Relaxed structures from a DFT study of benzaldehyde adsorbed on hydroxylated α-Al2O3(0001), with 15.3 bridging OH per nm²

They can include metastable forms and reference structures, such as a clean host or a free molecule. Learned potentials proposed many of the starting structures, and made any amorphous part.

The free adsorbate (C7H6O), relaxed in r2SCAN+rVV10:
14
C7H6O
O 3.157 -0.496 0.051
C 2.312 0.358 -0.085
C 0.86 0.122 -0.03
C 0.355 -1.162 0.193
C -1.013 -1.363 0.243
C -1.883 -0.288 0.069
C -1.386 0.991 -0.154
C -0.015 1.195 -0.204
H 2.598 1.418 -0.267
H 1.055 -1.978 0.325
H -1.41 -2.355 0.416
H -2.953 -0.45 0.109
H -2.067 1.822 -0.289
H 0.39 2.186 -0.377

A slab (Al49C7H27O85), relaxed in r2SCAN+rVV10 with the first 35 atoms held:
168
Lattice="12.5758 0 0 -6.2879 10.891 0 0 0 28" pbc="T T F"
Al 0.001 0 5
Al 8.085 1.556 5
Al 3.594 3.112 5
Al -0.897 4.668 5
Al 7.187 6.224 5
Al 2.696 7.78 5
Al -1.796 9.335 5
O 11.002 0.59 5.137
O 1.299 1.069 5.137
O 3.871 1.453 5.137
O 6.511 2.146 5.137
O 9.383 2.625 5.137
O -0.621 3.009 5.137
O 2.019 3.702 5.137
O 4.892 4.181 5.137
O 7.464 4.565 5.137
O -2.472 5.258 5.137
O 0.401 5.737 5.137
O 2.972 6.121 5.137
O 5.612 6.814 5.137
O -4.091 7.293 5.137
O -1.519 7.677 5.137
O 1.121 8.369 5.137
O 3.994 8.848 5.137
O 6.565 9.233 5.137
O -3.37 9.925 5.137
O -0.498 10.404 5.137
O 2.074 10.789 5.137
Al 5.391 1.038 6.002
Al 0.899 2.594 6.002
Al 8.984 4.149 6.002
Al 4.492 5.705 6.002
Al 0.001 7.261 6.002
Al -4.49 8.817 6.002
Al 3.594 10.373 6.002
Al 2.696 0.519 6.282
Al 10.78 2.074 6.28
Al 6.288 3.631 6.282
Al 1.797 5.186 6.28
Al -2.694 6.743 6.281
Al 5.392 8.299 6.281
Al 0.897 9.856 6.281
O 4.275 0.068 7.281
O 6.788 0.561 7.277
O 9.598 0.933 7.278
O -0.215 1.62 7.279
O 2.298 2.116 7.277
O 5.105 2.492 7.28
O 7.868 3.177 7.282
O 10.381 3.669 7.276
O 0.614 4.046 7.277
O 3.377 4.737 7.282
O 5.89 5.228 7.28
O 8.7 5.599 7.279
O -1.114 6.287 7.279
O 1.399 6.783 7.282
O 4.207 7.156 7.281
O 6.971 7.844 7.281
O -3.089 8.337 7.28
O -0.284 8.712 7.28
O 2.478 9.401 7.28
O 4.994 9.893 7.277
O -4.772 10.265 7.278
Al -0.899 4.665 8.145
Al 2.695 7.782 8.146
Al -6.282 10.887 8.15
Al 8.084 1.554 8.155
Al 3.594 3.112 8.155
Al 7.189 6.223 8.152
Al -1.795 9.339 8.156
Al 5.384 1.043 8.616
Al 0.9 2.587 8.61
Al 8.975 4.146 8.611
Al 4.488 5.707 8.613
Al -0.001 7.264 8.607
Al -4.485 8.817 8.615
Al 3.593 10.376 8.607
O 8.364 0.129 9.457
O 11.191 0.469 9.464
O 1.116 0.956 9.46
O 3.867 1.682 9.469
O 6.694 2.041 9.47
O 9.199 2.52 9.468
O -0.626 3.223 9.457
O 2.201 3.598 9.456
O 4.699 4.083 9.473
O 7.46 4.789 9.467
O -2.292 5.136 9.467
O 0.206 5.632 9.469
O 2.963 6.352 9.473
O 5.794 6.702 9.472
O 8.3 7.184 9.466
O -1.513 7.886 9.466
O 1.302 8.265 9.474
O 3.814 8.744 9.459
O 6.57 9.45 9.466
O -3.18 9.806 9.475
O -0.684 10.3 9.461
Al 2.704 0.513 10.407
Al 10.782 2.053 10.382
Al 6.283 3.633 10.393
Al 1.787 5.187 10.367
Al -2.691 6.733 10.387
Al 5.398 8.296 10.387
Al 0.902 9.888 10.391
Al 12.568 0.011 10.719
Al 8.069 1.59 10.732
Al 3.559 3.138 10.731
Al -0.938 4.646 10.712
Al 7.169 6.244 10.725
Al 2.686 7.822 10.707
Al -1.786 9.333 10.73
O 0.623 4.227 11.549
O 6.927 0.477 11.588
H 4.842 0.593 11.634
O 9.609 1.085 11.561
O -0.416 1.534 11.619
O 2.424 2.013 11.58
H 0.352 2.131 11.623
O 5.101 2.675 11.578
O 7.664 3.111 11.634
O 10.527 3.523 11.611
O 3.143 4.68 11.625
O 6.039 5.119 11.616
O 8.706 5.768 11.579
O -1.337 6.149 11.646
O 1.494 6.731 11.621
O 4.204 7.322 11.574
O 6.767 7.765 11.634
O -2.915 8.203 11.596
O -0.243 9 11.633
O 2.293 9.34 11.61
O 5.148 9.774 11.608
H 3.04 9.961 11.638
O -4.767 10.445 11.595
O -2.198 10.869 11.612
H 8.41 3.734 11.656
H 3.9 5.29 11.651
H -0.502 6.628 11.669
H 7.514 8.387 11.665
H 0.185 8.166 11.85
H 7.21 0.102 12.425
H -1.644 3.231 12.431
H 6.444 4.825 12.435
H 1.887 6.42 12.442
H -2.551 7.943 12.447
H 5.556 9.496 12.432
H 9.782 1.323 12.471
H 2.619 1.802 12.501
H 5.255 2.934 12.486
H 0.836 4.355 12.471
H 8.863 6.078 12.473
H 4.362 7.615 12.471
H -4.649 10.786 12.488
O 2.563 0.782 14.136
C 3.557 0.082 14.243
H 4.57 0.519 14.173
H -0.632 9.342 14.412
C -2.768 9.531 14.512
C -1.569 8.819 14.57
H -4.906 9.436 14.602
C -3.987 8.865 14.659
H -0.661 6.885 14.776
C -1.587 7.446 14.761
C -2.804 6.785 14.904
C -4.004 7.494 14.855
H -2.818 5.709 15.041
H 7.628 6.972 14.953

A slab (Al49C7H27O85), relaxed in r2SCAN+rVV10 with the first 35 atoms held:
168
Lattice="12.5758 0 0 -6.2879 10.891 0 0 0 28" pbc="T T F"
Al 0.001 0 5
Al 8.085 1.556 5
Al 3.594 3.112 5
Al -0.897 4.668 5
Al 7.187 6.224 5
Al 2.696 7.78 5
Al -1.796 9.335 5
O 11.002 0.59 5.137
O 1.299 1.069 5.137
O 3.871 1.453 5.137
O 6.511 2.146 5.137
O 9.383 2.625 5.137
O -0.621 3.009 5.137
O 2.019 3.702 5.137
O 4.892 4.181 5.137
O 7.464 4.565 5.137
O -2.472 5.258 5.137
O 0.401 5.737 5.137
O 2.972 6.121 5.137
O 5.612 6.814 5.137
O -4.091 7.293 5.137
O -1.519 7.677 5.137
O 1.121 8.369 5.137
O 3.994 8.848 5.137
O 6.565 9.233 5.137
O -3.37 9.925 5.137
O -0.498 10.404 5.137
O 2.074 10.789 5.137
Al 5.391 1.038 6.002
Al 0.899 2.594 6.002
Al 8.984 4.149 6.002
Al 4.492 5.705 6.002
Al 0.001 7.261 6.002
Al -4.49 8.817 6.002
Al 3.594 10.373 6.002
Al 2.694 0.521 6.281
Al 10.781 2.074 6.281
Al 6.289 3.63 6.28
Al 1.797 5.187 6.281
Al -2.694 6.742 6.28
Al 5.39 8.299 6.281
Al 0.9 9.854 6.28
O 4.274 0.066 7.279
O 6.79 0.558 7.275
O 9.601 0.932 7.28
O -0.216 1.623 7.281
O 2.297 2.117 7.277
O 5.108 2.489 7.276
O 7.871 3.175 7.281
O 10.382 3.671 7.279
O 0.614 4.047 7.278
O 3.378 4.734 7.279
O 5.891 5.226 7.277
O 8.699 5.601 7.28
O -1.117 6.291 7.282
O 1.398 6.782 7.278
O 4.209 7.156 7.279
O 6.97 7.844 7.281
O -3.094 8.339 7.281
O -0.286 8.711 7.279
O 2.481 9.4 7.279
O 4.996 9.893 7.28
O -4.775 10.267 7.282
Al 7.186 6.221 8.147
Al 2.696 7.778 8.15
Al -1.797 9.338 8.146
Al 0.001 0.003 8.159
Al 8.089 1.549 8.153
Al 3.595 3.111 8.151
Al -0.896 4.667 8.152
Al 5.39 1.039 8.607
Al 0.897 2.598 8.613
Al 8.982 4.141 8.61
Al 4.486 5.704 8.609
Al -0.004 7.266 8.611
Al -4.493 8.821 8.609
Al 3.598 10.371 8.615
O 8.364 0.116 9.463
O 11.197 0.467 9.472
O 1.112 0.965 9.461
O 3.872 1.684 9.452
O 6.702 2.027 9.462
O 9.204 2.515 9.47
O -0.621 3.239 9.465
O 2.203 3.601 9.464
O 4.707 4.077 9.461
O 7.46 4.778 9.462
O -2.293 5.147 9.466
O 0.207 5.639 9.469
O 2.971 6.346 9.463
O 5.794 6.694 9.471
O 8.289 7.188 9.473
O -1.534 7.904 9.467
O 1.306 8.258 9.463
O 3.815 8.742 9.467
O 6.574 9.442 9.477
O -3.19 9.82 9.479
O -0.68 10.296 9.453
Al 2.699 0.553 10.39
Al 10.796 2.066 10.386
Al 6.288 3.606 10.382
Al 1.794 5.191 10.389
Al -2.705 6.743 10.367
Al 5.395 8.291 10.392
Al 0.903 9.847 10.397
Al 0.013 0.005 10.741
Al 8.075 1.56 10.729
Al 3.576 3.149 10.726
Al -0.929 4.7 10.725
Al 7.146 6.199 10.716
Al 2.677 7.803 10.718
Al -1.797 9.374 10.707
O 5.114 2.645 11.548
O 4.1 0.012 11.607
O 6.932 0.441 11.589
H 4.849 0.635 11.599
O 9.621 1.088 11.563
O -0.412 1.541 11.617
O 2.426 2.037 11.566
H 0.354 2.14 11.648
O 7.67 3.084 11.631
O -2.042 3.557 11.617
H 8.431 3.688 11.642
O 0.609 4.236 11.579
O 3.169 4.667 11.63
O 6.029 5.078 11.606
O 8.707 5.778 11.555
O -1.348 6.24 11.621
O 1.545 6.676 11.603
H -0.596 6.86 11.641
O 4.215 7.324 11.577
O -2.993 8.288 11.628
O -0.285 8.871 11.562
O 2.275 9.317 11.622
O 5.181 9.762 11.626
O -4.73 10.56 11.645
H 3.917 5.287 11.654
O 6.75 7.702 11.657
H 7.589 8.176 11.674
H 3.01 9.951 11.655
H -4.309 9.719 11.842
H 2.683 1.693 12.423
H -1.626 3.255 12.428
H 6.396 4.782 12.442
H 1.932 6.408 12.439
H -2.586 7.973 12.441
H 7.183 0.154 12.472
H 9.796 1.31 12.477
H 5.282 2.875 12.462
H 0.77 4.523 12.476
H 8.904 5.954 12.473
H 4.355 7.637 12.47
H -0.12 9.097 12.485
H 5.585 9.502 12.457
O -0.194 10.106 14.158
H -2.215 10.109 14.274
C -1.262 10.67 14.314
H 2.741 1.11 14.59
C 4.884 1.218 14.566
H 6.993 1.606 14.555
C 3.604 1.766 14.667
C 6.008 2.044 14.651
C 3.442 3.134 14.824
C 5.843 3.41 14.824
H 2.449 3.564 14.867
C 4.562 3.956 14.9
H 6.713 4.055 14.884
H 4.434 5.026 15.007

A slab (Al49C7H27O85), relaxed in r2SCAN+rVV10 with the first 35 atoms held:
168
Lattice="12.5758 0 0 -6.2879 10.891 0 0 0 28" pbc="T T F"
Al 0.001 0 5
Al 8.085 1.556 5
Al 3.594 3.112 5
Al -0.897 4.668 5
Al 7.187 6.224 5
Al 2.696 7.78 5
Al -1.796 9.335 5
O 11.002 0.59 5.137
O 1.299 1.069 5.137
O 3.871 1.453 5.137
O 6.511 2.146 5.137
O 9.383 2.625 5.137
O -0.621 3.009 5.137
O 2.019 3.702 5.137
O 4.892 4.181 5.137
O 7.464 4.565 5.137
O -2.472 5.258 5.137
O 0.401 5.737 5.137
O 2.972 6.121 5.137
O 5.612 6.814 5.137
O -4.091 7.293 5.137
O -1.519 7.677 5.137
O 1.121 8.369 5.137
O 3.994 8.848 5.137
O 6.565 9.233 5.137
O -3.37 9.925 5.137
O -0.498 10.404 5.137
O 2.074 10.789 5.137
Al 5.391 1.038 6.002
Al 0.899 2.594 6.002
Al 8.984 4.149 6.002
Al 4.492 5.705 6.002
Al 0.001 7.261 6.002
Al -4.49 8.817 6.002
Al 3.594 10.373 6.002
Al 2.695 0.519 6.282
Al 10.78 2.074 6.28
Al 6.289 3.631 6.28
Al 1.798 5.187 6.281
Al -2.694 6.743 6.28
Al 5.39 8.299 6.282
Al 0.899 9.854 6.28
O 4.274 0.065 7.282
O 6.788 0.558 7.278
O 9.598 0.933 7.277
O -0.214 1.622 7.28
O 2.299 2.115 7.28
O 5.106 2.488 7.279
O 7.869 3.176 7.279
O 10.383 3.67 7.278
O 0.616 4.045 7.28
O 3.377 4.733 7.281
O 5.89 5.227 7.277
O 8.701 5.601 7.277
O -1.114 6.289 7.281
O 1.4 6.782 7.279
O 4.208 7.155 7.279
O 6.97 7.845 7.281
O -3.092 8.339 7.279
O -0.284 8.712 7.279
O 2.478 9.4 7.279
O 4.993 9.894 7.278
O -4.775 10.268 7.282
Al 8.087 1.553 8.149
Al 7.187 6.222 8.147
Al 0 0 8.154
Al 3.596 3.111 8.152
Al -0.895 4.665 8.15
Al 2.697 7.779 8.151
Al -1.796 9.333 8.152
Al 5.387 1.037 8.611
Al 0.898 2.592 8.612
Al 8.982 4.149 8.609
Al 4.49 5.708 8.613
Al -0.001 7.261 8.61
Al -4.498 8.819 8.613
Al 3.593 10.371 8.612
O 8.361 0.121 9.461
O 11.188 0.483 9.459
O 1.113 0.964 9.47
O 3.87 1.676 9.467
O 6.694 2.032 9.468
O 9.197 2.521 9.465
O -0.62 3.232 9.465
O 2.204 3.589 9.473
O 4.704 4.075 9.464
O 7.462 4.787 9.453
O -2.285 5.143 9.466
O 0.215 5.632 9.468
O 2.972 6.342 9.467
O 5.794 6.704 9.472
O 8.3 7.188 9.463
O -1.52 7.899 9.464
O 1.303 8.255 9.466
O 3.804 8.739 9.46
O 6.561 9.454 9.47
O -3.188 9.811 9.474
O -0.686 10.299 9.467
Al 2.696 0.517 10.389
Al 10.781 2.071 10.381
Al 6.29 3.628 10.38
Al 1.799 5.185 10.388
Al -2.691 6.74 10.38
Al 5.383 8.297 10.407
Al 0.9 9.851 10.382
Al 12.552 0.013 10.727
Al 8.063 1.575 10.721
Al 3.574 3.133 10.725
Al -0.919 4.685 10.721
Al 7.169 6.24 10.712
Al 2.674 7.798 10.721
Al -1.819 9.355 10.725
O 8.714 5.755 11.545
O 6.942 0.441 11.614
O 9.605 1.102 11.565
O -0.422 1.539 11.631
O 2.452 1.998 11.618
H 0.334 2.151 11.649
O 5.115 2.659 11.575
O 7.663 3.096 11.623
O -2.037 3.552 11.618
H 8.414 3.713 11.645
O 0.623 4.21 11.571
O 3.174 4.655 11.636
O 6.045 5.108 11.591
O -1.318 6.207 11.632
O 1.546 6.666 11.611
H -0.561 6.818 11.647
O 4.205 7.337 11.595
O 6.779 7.759 11.628
O -2.936 8.216 11.62
H 7.518 8.392 11.638
O -0.276 8.877 11.568
O 2.271 9.323 11.621
O 5.119 9.788 11.575
H 3.03 9.932 11.632
O -4.768 10.433 11.575
O -2.217 10.877 11.633
H 4.826 0.599 11.652
H 3.925 5.273 11.656
H 7.361 0.139 12.423
H 2.87 1.7 12.43
H -1.611 3.244 12.422
H 6.427 4.82 12.424
H 1.955 6.387 12.434
H -2.504 7.905 12.42
H 9.776 1.357 12.471
H 5.285 2.961 12.468
H 0.786 4.485 12.472
H 8.881 5.975 12.46
H 4.324 7.67 12.49
H -0.103 9.144 12.47
H 5.285 9.586 12.502
H -4.625 10.721 12.476
O 5.188 8.501 14.147
H 7.208 8.446 14.224
C 6.243 7.906 14.277
H 4.243 6.116 14.498
C 6.355 6.469 14.549
C 5.218 5.662 14.62
H 8.498 6.542 14.643
C 7.622 5.9 14.69
C 5.354 4.296 14.813
H 4.473 3.667 14.855
C 6.624 3.729 14.923
H 8.744 4.086 14.941
C 7.76 4.532 14.866
H 6.73 2.658 15.041

A slab (Al49C7H27O85), relaxed in r2SCAN+rVV10 with the first 35 atoms held:
168
Lattice="12.5758 0 0 -6.2879 10.891 0 0 0 28" pbc="T T F"
Al 0.001 0 5
Al 8.085 1.556 5
Al 3.594 3.112 5
Al -0.897 4.668 5
Al 7.187 6.224 5
Al 2.696 7.78 5
Al -1.796 9.335 5
O 11.002 0.59 5.137
O 1.299 1.069 5.137
O 3.871 1.453 5.137
O 6.511 2.146 5.137
O 9.383 2.625 5.137
O -0.621 3.009 5.137
O 2.019 3.702 5.137
O 4.892 4.181 5.137
O 7.464 4.565 5.137
O -2.472 5.258 5.137
O 0.401 5.737 5.137
O 2.972 6.121 5.137
O 5.612 6.814 5.137
O -4.091 7.293 5.137
O -1.519 7.677 5.137
O 1.121 8.369 5.137
O 3.994 8.848 5.137
O 6.565 9.233 5.137
O -3.37 9.925 5.137
O -0.498 10.404 5.137
O 2.074 10.789 5.137
Al 5.391 1.038 6.002
Al 0.899 2.594 6.002
Al 8.984 4.149 6.002
Al 4.492 5.705 6.002
Al 0.001 7.261 6.002
Al -4.49 8.817 6.002
Al 3.594 10.373 6.002
Al 2.695 0.52 6.282
Al 10.78 2.075 6.282
Al 6.288 3.631 6.282
Al 1.798 5.186 6.282
Al -2.694 6.743 6.282
Al 5.391 8.299 6.282
Al 0.899 9.854 6.281
O 4.273 0.066 7.281
O 6.788 0.559 7.276
O 9.597 0.933 7.278
O -0.217 1.622 7.28
O 2.297 2.115 7.277
O 5.105 2.489 7.28
O 7.869 3.178 7.28
O 10.382 3.671 7.279
O 0.615 4.045 7.278
O 3.378 4.734 7.28
O 5.891 5.227 7.279
O 8.7 5.601 7.28
O -1.114 6.289 7.281
O 1.4 6.782 7.279
O 4.209 7.157 7.28
O 6.971 7.845 7.282
O -3.092 8.339 7.28
O -0.283 8.712 7.279
O 2.479 9.4 7.281
O 4.993 9.894 7.279
O -4.774 10.267 7.28
Al 8.084 1.554 8.149
Al -1.795 9.335 8.148
Al 0.002 0 8.152
Al 3.592 3.111 8.154
Al -0.896 4.665 8.151
Al 7.188 6.223 8.151
Al 2.698 7.778 8.152
Al 5.383 1.041 8.613
Al 0.898 2.593 8.613
Al 8.981 4.149 8.611
Al 4.49 5.705 8.612
Al 0 7.261 8.61
Al -4.494 8.82 8.613
Al 3.592 10.373 8.611
O 8.361 0.121 9.461
O 11.184 0.476 9.467
O 1.109 0.961 9.462
O 3.864 1.674 9.466
O 6.697 2.036 9.461
O 9.197 2.521 9.467
O -0.623 3.233 9.463
O 2.205 3.594 9.462
O 4.705 4.076 9.467
O 7.464 4.79 9.464
O -2.289 5.145 9.47
O 0.213 5.633 9.467
O 2.972 6.345 9.465
O 5.797 6.702 9.47
O 8.299 7.19 9.468
O -1.52 7.899 9.462
O 1.306 8.257 9.467
O 3.807 8.744 9.467
O 6.563 9.454 9.467
O -3.19 9.81 9.479
O -0.685 10.298 9.459
Al 2.687 0.517 10.405
Al 10.781 2.072 10.384
Al 6.29 3.631 10.382
Al 1.8 5.183 10.384
Al -2.694 6.74 10.379
Al 5.39 8.298 10.389
Al 0.903 9.855 10.381
Al 12.555 0.018 10.723
Al 8.062 1.577 10.72
Al 3.572 3.127 10.729
Al -0.92 4.686 10.723
Al 7.165 6.246 10.724
Al 2.673 7.801 10.723
Al -1.812 9.35 10.713
O 6.93 0.447 11.593
H 4.829 0.612 11.628
O 9.601 1.098 11.567
O -0.426 1.544 11.622
O 2.43 2.008 11.582
H 0.332 2.154 11.635
O 5.122 2.65 11.55
O 7.663 3.098 11.631
O -2.044 3.554 11.614
O 0.621 4.213 11.567
O 3.171 4.651 11.633
O 6.041 5.111 11.609
O 8.707 5.771 11.571
O -1.316 6.212 11.63
O 1.551 6.665 11.613
H -0.554 6.817 11.64
O 4.214 7.322 11.57
O 6.764 7.766 11.633
O -2.921 8.218 11.63
O -0.27 8.878 11.563
O 2.271 9.322 11.629
O 5.14 9.778 11.613
O -4.778 10.45 11.596
O -2.203 10.874 11.619
H 8.418 3.71 11.652
H 3.928 5.262 11.652
H 7.507 8.391 11.666
H 3.021 9.94 11.653
H 7.29 0.186 12.445
H -1.63 3.256 12.428
H 6.437 4.81 12.43
H 1.964 6.366 12.427
H -2.453 7.87 12.395
H 5.551 9.501 12.435
H 9.769 1.359 12.472
H 2.624 1.788 12.498
H 5.321 2.832 12.467
H 0.789 4.468 12.474
H 8.863 6.059 12.47
H 4.387 7.592 12.471
H -0.086 9.186 12.451
H -4.67 10.786 12.493
H -2.914 9.68 13.934
O 2.555 0.625 14.13
C -2.781 10.755 14.155
C 4.878 0.261 14.511
H -0.701 9.126 14.511
H 4.426 2.349 14.605
C -0.426 10.171 14.629
C 5.212 1.605 14.684
C 6.526 1.963 14.93
C 0.892 10.528 14.886
C 7.512 0.981 15.024
H 6.795 3.007 15.041
H 1.659 9.766 14.958
H 8.541 1.266 15.21
